Relaxed structures from a DFT study of the reaction Si2H6(g) → Si2H5* + H* (dissociative adsorption) at the two atoms of one dimer (bare Si and bare Si) on otherwise H-covered Si(001)-2×1

They can include metastable forms and reference structures, such as a clean host or a free molecule. Learned potentials proposed many of the starting structures, and made any amorphous part.

A slab (H52Si114), relaxed in r2SCAN+rVV10 with the first 64 atoms held:
166
Lattice="15.3748 0 0 0 15.3748 0 0 0 27.5" pbc="T T F"
H 1.922 0.789 6
H 5.766 0.789 6
H 9.609 0.789 6
H 13.453 0.789 6
H 1.922 3.055 6
H 5.766 3.055 6
H 9.609 3.055 6
H 13.453 3.055 6
H 1.922 4.633 6
H 5.766 4.633 6
H 9.609 4.633 6
H 13.453 4.633 6
H 1.922 6.899 6
H 5.766 6.899 6
H 9.609 6.899 6
H 13.453 6.899 6
H 1.922 8.476 6
H 5.766 8.476 6
H 9.609 8.476 6
H 13.453 8.476 6
H 1.922 10.742 6
H 5.766 10.742 6
H 9.609 10.742 6
H 13.453 10.742 6
H 1.922 12.32 6
H 5.766 12.32 6
H 9.609 12.32 6
H 13.453 12.32 6
H 1.922 14.586 6
H 5.766 14.586 6
H 9.609 14.586 6
H 13.453 14.586 6
Si 1.922 1.922 6.968
Si 5.766 1.922 6.968
Si 9.609 1.922 6.968
Si 13.453 1.922 6.968
Si 1.922 5.766 6.968
Si 5.766 5.766 6.968
Si 9.609 5.766 6.968
Si 13.453 5.766 6.968
Si 1.922 9.609 6.968
Si 5.766 9.609 6.968
Si 9.609 9.609 6.968
Si 13.453 9.609 6.968
Si 1.922 13.453 6.968
Si 5.766 13.453 6.968
Si 9.609 13.453 6.968
Si 13.453 13.453 6.968
Si 0 1.922 8.327
Si 3.844 1.922 8.327
Si 7.687 1.922 8.327
Si 11.531 1.922 8.327
Si 0 5.766 8.327
Si 3.844 5.766 8.327
Si 7.687 5.766 8.327
Si 11.531 5.766 8.327
Si 0 9.609 8.327
Si 3.844 9.609 8.327
Si 7.687 9.609 8.327
Si 11.531 9.609 8.327
Si 0 13.453 8.327
Si 3.844 13.453 8.327
Si 7.687 13.453 8.327
Si 11.531 13.453 8.327
Si 3.873 0 9.682
Si 7.651 0 9.682
Si 11.563 0 9.684
Si 15.34 0 9.685
Si 3.88 3.845 9.686
Si 7.654 3.843 9.68
Si 11.572 3.842 9.678
Si 15.345 3.844 9.685
Si 3.877 7.687 9.686
Si 7.651 7.687 9.687
Si 11.556 7.687 9.69
Si 15.341 7.687 9.686
Si 3.88 11.529 9.686
Si 7.654 11.532 9.68
Si 11.572 11.533 9.678
Si 15.345 11.531 9.685
Si 9.616 3.832 10.939
Si 9.616 11.543 10.939
Si 1.92 0 10.959
Si 9.606 0 10.954
Si 1.924 3.844 10.959
Si 1.921 7.687 10.961
Si 9.601 7.687 10.972
Si 1.924 11.53 10.959
Si 5.761 0 11.12
Si 13.451 0 11.128
Si 5.771 3.848 11.131
Si 13.456 3.842 11.127
Si 5.763 7.687 11.133
Si 13.447 7.687 11.128
Si 5.771 11.527 11.131
Si 13.456 11.532 11.127
Si 1.92 1.922 12.275
Si 9.603 1.921 12.265
Si 9.58 5.746 12.269
Si 1.923 5.765 12.277
Si 1.923 9.609 12.277
Si 9.58 9.629 12.269
Si 1.92 13.453 12.275
Si 9.603 13.454 12.265
Si 5.762 1.92 12.522
Si 13.451 1.923 12.531
Si 5.777 5.768 12.54
Si 13.46 5.767 12.531
Si 5.778 9.607 12.54
Si 13.46 9.608 12.531
Si 5.762 13.455 12.522
Si 13.451 13.452 12.531
Si 0.109 1.922 13.77
Si 3.734 1.922 13.766
Si 7.79 1.921 13.758
Si 11.412 1.919 13.76
Si 11.425 5.713 13.768
Si 0.114 5.765 13.78
Si 3.74 5.764 13.765
Si 7.803 5.803 13.799
Si 0.114 9.61 13.78
Si 3.74 9.611 13.765
Si 7.804 9.571 13.799
Si 11.424 9.661 13.768
Si 0.109 13.452 13.77
Si 3.734 13.453 13.766
Si 7.79 13.453 13.758
Si 11.412 13.456 13.761
Si 10.46 7.687 14.541
Si 0.718 0 14.989
Si 3.126 0 14.987
Si 8.396 0 14.978
Si 10.803 0 14.982
Si 0.723 3.841 14.994
Si 3.131 3.844 14.988
Si 8.367 3.845 14.985
Si 10.771 3.817 14.997
Si 0.744 7.687 14.986
Si 3.146 7.687 14.984
Si 0.722 11.534 14.994
Si 3.131 11.531 14.988
Si 8.367 11.529 14.986
Si 10.771 11.558 14.997
Si 8.256 7.687 15.178
H 13.391 5.972 16.073
H 13.387 9.401 16.075
H 0.183 0 16.383
H 3.662 0 16.38
H 7.86 0 16.371
H 11.342 0.001 16.375
H 0.189 3.839 16.389
H 3.667 3.842 16.381
H 7.846 3.821 16.384
H 11.326 3.818 16.381
H 0.24 7.687 16.395
H 3.674 7.688 16.38
H 0.189 11.535 16.388
H 3.667 11.534 16.381
H 7.846 11.553 16.385
H 11.327 11.556 16.381
Si 13.081 6.51 17.425
Si 13.075 8.859 17.425
H 11.746 5.998 17.83
H 11.737 9.365 17.828
H 14.101 5.996 18.374
H 14.091 9.377 18.377

A slab (H52Si114), relaxed in r2SCAN+rVV10 with the first 64 atoms held:
166
Lattice="15.3748 0 0 0 15.3748 0 0 0 27.5" pbc="T T F"
H 1.922 0.789 6
H 5.766 0.789 6
H 9.609 0.789 6
H 13.453 0.789 6
H 1.922 3.055 6
H 5.766 3.055 6
H 9.609 3.055 6
H 13.453 3.055 6
H 1.922 4.633 6
H 5.766 4.633 6
H 9.609 4.633 6
H 13.453 4.633 6
H 1.922 6.899 6
H 5.766 6.899 6
H 9.609 6.899 6
H 13.453 6.899 6
H 1.922 8.476 6
H 5.766 8.476 6
H 9.609 8.476 6
H 13.453 8.476 6
H 1.922 10.742 6
H 5.766 10.742 6
H 9.609 10.742 6
H 13.453 10.742 6
H 1.922 12.32 6
H 5.766 12.32 6
H 9.609 12.32 6
H 13.453 12.32 6
H 1.922 14.586 6
H 5.766 14.586 6
H 9.609 14.586 6
H 13.453 14.586 6
Si 1.922 1.922 6.968
Si 5.766 1.922 6.968
Si 9.609 1.922 6.968
Si 13.453 1.922 6.968
Si 1.922 5.766 6.968
Si 5.766 5.766 6.968
Si 9.609 5.766 6.968
Si 13.453 5.766 6.968
Si 1.922 9.609 6.968
Si 5.766 9.609 6.968
Si 9.609 9.609 6.968
Si 13.453 9.609 6.968
Si 1.922 13.453 6.968
Si 5.766 13.453 6.968
Si 9.609 13.453 6.968
Si 13.453 13.453 6.968
Si 0 1.922 8.327
Si 3.844 1.922 8.327
Si 7.687 1.922 8.327
Si 11.531 1.922 8.327
Si 0 5.766 8.327
Si 3.844 5.766 8.327
Si 7.687 5.766 8.327
Si 11.531 5.766 8.327
Si 0 9.609 8.327
Si 3.844 9.609 8.327
Si 7.687 9.609 8.327
Si 11.531 9.609 8.327
Si 0 13.453 8.327
Si 3.844 13.453 8.327
Si 7.687 13.453 8.327
Si 11.531 13.453 8.327
Si 3.878 0 9.685
Si 7.656 0 9.683
Si 11.567 0 9.682
Si 15.344 0.001 9.682
Si 3.873 3.844 9.684
Si 7.653 3.843 9.681
Si 11.566 3.844 9.683
Si 15.337 3.845 9.687
Si 3.875 7.688 9.684
Si 7.662 7.688 9.685
Si 11.568 7.687 9.686
Si 15.339 7.687 9.685
Si 3.874 11.531 9.684
Si 7.652 11.532 9.681
Si 11.565 11.531 9.684
Si 15.337 11.53 9.686
Si 9.608 3.839 10.95
Si 1.923 0 10.958
Si 9.612 0 10.954
Si 1.919 3.845 10.958
Si 1.921 7.687 10.958
Si 9.615 7.686 10.963
Si 1.92 11.53 10.958
Si 9.606 11.535 10.951
Si 5.768 -0.002 11.126
Si 13.457 0.002 11.122
Si 5.765 3.841 11.122
Si 13.449 3.853 11.135
Si 5.77 7.688 11.121
Si 13.455 7.687 11.133
Si 5.765 11.533 11.124
Si 13.449 11.523 11.134
Si 1.922 1.922 12.274
Si 9.617 1.921 12.268
Si 1.918 5.766 12.275
Si 9.644 5.757 12.272
Si 1.919 9.609 12.275
Si 9.648 9.615 12.274
Si 1.923 13.453 12.274
Si 9.612 13.454 12.267
Si 5.766 1.921 12.526
Si 13.454 1.923 12.525
Si 5.759 5.767 12.52
Si 13.433 5.772 12.547
Si 5.762 9.608 12.524
Si 13.436 9.603 12.544
Si 5.769 13.451 12.531
Si 13.457 13.455 12.52
Si 7.799 5.727 13.746
Si 0.109 1.923 13.767
Si 3.736 1.922 13.767
Si 7.803 1.917 13.756
Si 11.426 1.929 13.767
Si 0.103 5.769 13.768
Si 3.733 5.765 13.768
Si 11.409 5.839 13.812
Si 11.415 9.538 13.811
Si 0.105 9.606 13.767
Si 3.734 9.61 13.769
Si 7.803 9.65 13.75
Si 0.109 13.453 13.766
Si 3.736 13.453 13.767
Si 7.804 13.452 13.767
Si 11.428 13.454 13.754
Si 8.686 7.686 14.688
Si 0.718 0 14.985
Si 3.126 0 14.986
Si 8.414 0.001 14.983
Si 10.822 0 14.979
Si 0.716 3.846 14.986
Si 3.125 3.843 14.986
Si 8.433 3.826 14.982
Si 10.841 3.865 14.979
Si 0.718 7.687 14.99
Si 3.127 7.687 14.987
Si 0.715 11.529 14.985
Si 3.124 11.532 14.987
Si 8.448 11.543 14.993
Si 10.858 11.521 14.968
Si 10.988 7.69 15.265
H 7.813 7.811 16.238
H 0.184 -0.001 16.38
H 3.662 0.001 16.38
H 7.877 0.004 16.377
H 0.186 3.842 16.382
H 3.663 3.845 16.38
H 7.866 3.821 16.364
H 11.348 3.837 16.385
H 0.19 7.688 16.387
H 3.67 7.687 16.379
H 0.184 11.532 16.381
H 3.661 11.531 16.381
H 7.893 11.523 16.381
H 11.389 11.574 16.363
H 11.355 15.37 16.374
H 8.942 5.926 17.307
Si 8.361 7.254 17.593
H 9.965 9.978 17.605
H 7.062 7.075 18.303
Si 9.785 8.847 18.541
H 11.076 8.226 18.906
H 9.112 9.342 19.774

A slab (H52Si114), relaxed in r2SCAN+rVV10 with the first 64 atoms held:
166
Lattice="15.3748 0 0 0 15.3748 0 0 0 27.5" pbc="T T F"
H 1.922 0.789 6
H 5.766 0.789 6
H 9.609 0.789 6
H 13.453 0.789 6
H 1.922 3.055 6
H 5.766 3.055 6
H 9.609 3.055 6
H 13.453 3.055 6
H 1.922 4.633 6
H 5.766 4.633 6
H 9.609 4.633 6
H 13.453 4.633 6
H 1.922 6.899 6
H 5.766 6.899 6
H 9.609 6.899 6
H 13.453 6.899 6
H 1.922 8.476 6
H 5.766 8.476 6
H 9.609 8.476 6
H 13.453 8.476 6
H 1.922 10.742 6
H 5.766 10.742 6
H 9.609 10.742 6
H 13.453 10.742 6
H 1.922 12.32 6
H 5.766 12.32 6
H 9.609 12.32 6
H 13.453 12.32 6
H 1.922 14.586 6
H 5.766 14.586 6
H 9.609 14.586 6
H 13.453 14.586 6
Si 1.922 1.922 6.968
Si 5.766 1.922 6.968
Si 9.609 1.922 6.968
Si 13.453 1.922 6.968
Si 1.922 5.766 6.968
Si 5.766 5.766 6.968
Si 9.609 5.766 6.968
Si 13.453 5.766 6.968
Si 1.922 9.609 6.968
Si 5.766 9.609 6.968
Si 9.609 9.609 6.968
Si 13.453 9.609 6.968
Si 1.922 13.453 6.968
Si 5.766 13.453 6.968
Si 9.609 13.453 6.968
Si 13.453 13.453 6.968
Si 0 1.922 8.327
Si 3.844 1.922 8.327
Si 7.687 1.922 8.327
Si 11.531 1.922 8.327
Si 0 5.766 8.327
Si 3.844 5.766 8.327
Si 7.687 5.766 8.327
Si 11.531 5.766 8.327
Si 0 9.609 8.327
Si 3.844 9.609 8.327
Si 7.687 9.609 8.327
Si 11.531 9.609 8.327
Si 0 13.453 8.327
Si 3.844 13.453 8.327
Si 7.687 13.453 8.327
Si 11.531 13.453 8.327
Si 3.878 0 9.686
Si 7.657 0 9.685
Si 11.565 0 9.684
Si 15.343 0 9.683
Si 3.874 3.844 9.684
Si 7.652 3.842 9.68
Si 11.566 3.843 9.683
Si 15.336 3.845 9.687
Si 3.875 7.687 9.683
Si 7.662 7.687 9.684
Si 11.57 7.687 9.684
Si 15.34 7.687 9.685
Si 3.874 11.531 9.684
Si 7.652 11.533 9.68
Si 11.566 11.532 9.683
Si 15.336 11.53 9.687
Si 9.608 3.836 10.948
Si 9.607 11.539 10.948
Si 1.923 0 10.958
Si 9.611 0 10.961
Si 1.919 3.844 10.958
Si 1.921 7.687 10.958
Si 9.616 7.687 10.959
Si 1.919 11.531 10.958
Si 5.769 0 11.128
Si 13.455 0 11.125
Si 5.765 3.841 11.123
Si 13.448 3.852 11.136
Si 5.769 7.687 11.118
Si 13.456 7.687 11.133
Si 5.765 11.534 11.123
Si 13.448 11.523 11.135
Si 1.922 1.922 12.274
Si 9.614 1.923 12.274
Si 1.919 5.766 12.275
Si 9.648 5.756 12.265
Si 1.918 9.609 12.274
Si 9.648 9.618 12.265
Si 1.922 13.452 12.274
Si 9.614 13.452 12.274
Si 5.769 1.923 12.531
Si 13.453 1.923 12.525
Si 5.762 5.768 12.519
Si 13.432 5.773 12.546
Si 5.762 9.607 12.519
Si 13.433 9.602 12.544
Si 5.769 13.452 12.531
Si 13.453 13.453 12.525
Si 7.805 5.731 13.739
Si 7.804 9.646 13.739
Si 0.109 1.923 13.767
Si 3.736 1.922 13.767
Si 7.802 1.923 13.769
Si 11.426 1.929 13.769
Si 0.103 5.768 13.767
Si 3.735 5.764 13.767
Si 11.408 5.843 13.808
Si 11.41 9.533 13.806
Si 0.103 9.607 13.767
Si 3.735 9.611 13.766
Si 11.426 13.447 13.768
Si 0.109 13.452 13.767
Si 3.736 13.453 13.768
Si 7.803 13.451 13.771
Si 8.706 7.688 14.667
Si 0.718 0 14.986
Si 3.126 0 14.987
Si 8.414 0 14.988
Si 10.822 0 14.983
Si 0.716 3.846 14.986
Si 3.125 3.843 14.986
Si 8.439 3.839 14.988
Si 10.847 3.869 14.978
Si 0.717 7.687 14.989
Si 3.125 7.688 14.98
Si 0.716 11.528 14.986
Si 3.125 11.531 14.986
Si 8.441 11.535 14.99
Si 10.849 11.507 14.977
Si 10.995 7.69 15.272
H 7.67 7.72 16.173
H 0.185 0 16.381
H 3.662 0.001 16.381
H 7.878 0.001 16.382
H 11.353 0 16.379
H 0.186 3.843 16.382
H 3.662 3.844 16.381
H 11.356 3.844 16.383
H 7.879 3.863 16.374
H 0.193 7.687 16.387
H 3.666 7.691 16.374
H 0.186 11.531 16.382
H 3.663 11.528 16.38
H 7.885 11.504 16.377
H 11.359 11.532 16.381
H 8.881 6.292 17.71
Si 8.074 7.53 17.654
H 8.868 8.727 18.003
H 5.265 6.204 18.216
H 5.237 8.616 18.53
Si 6.008 7.37 18.75
H 6.259 7.184 20.201
